Relaxed surfaces of LiB2C5N (Amm2)

Miller indices refer to the conventional cell with roughly a = 14.2 Å, b = 5.1 Å, c = 8.8 Å. A slab's termination, or an adsorbate's site, needn't be the most stable one. Unless it was free, the lattice is the bulk crystal's, which may come from another functional.

A (100) slab (8 B, 20 C, 4 Li and 4 N atoms), relaxed in r2SCAN with the first 18 atoms held:
36
Lattice="5.0621 0 0 2.5173 4.3918 0 0 0 24.9496" pbc="T T F"
B 1.24 0.719 10.783
C 3.813 0.743 10.783
C 5.022 1.443 10.783
C 2.556 1.481 10.783
C 2.541 2.938 10.783
B 5.03 2.914 10.783
C 3.75 3.639 10.783
C 6.346 3.677 10.783
Li 2.532 0 12.625
Li 1.259 2.197 12.625
C 1.233 0.714 14.482
C 3.829 0.715 14.491
C 5.056 1.447 14.485
B 2.533 1.468 14.535
C 5.051 2.927 14.484
C 2.524 2.966 14.491
C 3.769 3.667 14.485
C 6.336 3.671 14.5
B 2.542 1.473 7.025
C 1.242 0.72 7.076
C 3.837 0.72 7.069
C 5.065 1.452 7.073
C 5.06 2.932 7.076
C 2.533 2.971 7.069
C 3.778 3.672 7.073
C 6.345 3.676 7.059
Li 2.533 0.001 8.935
Li 1.261 2.197 8.935
N 0.013 0.008 17.924
N 2.544 0.008 17.926
B 1.277 0.74 17.924
B 3.808 0.74 17.924
N 1.272 2.203 17.926
N 3.803 2.203 17.926
B 2.536 2.936 17.924
B 5.067 2.936 17.925
